Relaxed surfaces of Na2CdBr2F2 (I4/mmm)

Miller indices refer to the conventional cell with roughly a = 4.5 Å, c = 15.2 Å. A slab's termination, or an adsorbate's site, needn't be the most stable one. Unless it was free, the lattice is the bulk crystal's, which may come from another functional.

A (114) slab (10 Br, 5 Cd, 10 F and 10 Na atoms), relaxed in r2SCAN+rVV10 with the first 13 atoms held:
35
Lattice="6.2239 0 0 3.1119 10.0038 0 0 0 27.9216" pbc="T T F"
Br 6.224 6.279 12.283
Na 3.112 1.855 12.742
Na 3.112 6.859 12.743
F 4.668 9.359 12.743
F 7.78 9.359 12.743
Br 6.224 2.435 13.203
Cd 6.224 8.391 13.961
Br 3.112 4.343 14.719
Na 6.224 4.923 15.18
F 4.668 7.423 15.179
F 7.78 7.423 15.179
Na 3.112 9.923 15.178
Br 3.112 0.499 15.639
Br 2.986 0.614 7.371
Na 6.469 0.944 8.223
F 5.442 2.756 8.822
Cd 3.346 2.341 9.226
Br 3.17 8.388 9.813
F 1.333 1.593 10.208
Na 6.429 3.713 10.511
Br 3.062 4.428 10.743
Na 6.177 9.007 10.748
F 4.048 1.015 10.861
Cd 6.161 0.407 11.489
Cd 3.049 6.371 16.432
F 7.16 5.763 17.061
Br 6.174 2.35 17.178
Na 6.177 7.775 17.173
Na 3.318 3.065 17.411
F 4.445 5.185 17.713
Br 3.17 8.394 18.109
Cd 6.458 4.437 18.696
F 2.33 4.022 19.1
Na 3.357 5.834 19.698
Br 6.098 6.164 20.551

A (116) slab (12 Br, 6 Cd, 12 F and 12 Na atoms), relaxed in r2SCAN+rVV10 with the first 18 atoms held:
42
Lattice="6.2239 0 0 0 12.1859 0 0 0 28.9532" pbc="T T F"
Na 3.112 4.041 11.977
F 1.556 6.491 12.477
F 4.668 6.491 12.477
Na 0 8.941 12.976
Br 3.112 1.181 13.41
Cd 0 5.299 13.477
Br 3.112 9.417 13.543
Na 0 1.657 13.978
F 1.556 4.107 14.477
F 4.668 4.107 14.477
Na 3.112 6.557 14.976
Br 0 10.983 15.41
Cd 3.112 2.915 15.477
Br 0 7.032 15.543
Na 3.112 11.459 15.978
F 1.556 1.723 16.477
F 4.668 1.723 16.477
Na 0 4.172 16.976
Br 0.14 8.762 7.448
Na 2.888 8.911 8.355
F 3.912 10.582 9.289
Br 3.073 6.058 9.44
Cd 6.007 10.084 9.609
F 1.804 9.166 10.413
Na 0.031 6.501 10.465
F 5.291 8.473 10.956
Na 2.933 11.177 11.143
Br 0.002 3.581 11.414
Cd 3.175 7.758 11.461
Br 0.068 11.812 11.525
Br 3.18 8.587 17.428
Cd 0.063 0.456 17.492
Br 3.113 4.633 17.539
Na 6.045 9.222 17.81
F 2.179 11.927 17.998
Na 3.143 1.713 18.488
F 4.916 11.233 18.54
Cd 2.895 10.316 19.344
Br 6.184 2.156 19.513
F 0.8 9.818 19.664
Na 6 11.489 20.598
Br 3.252 11.638 21.505
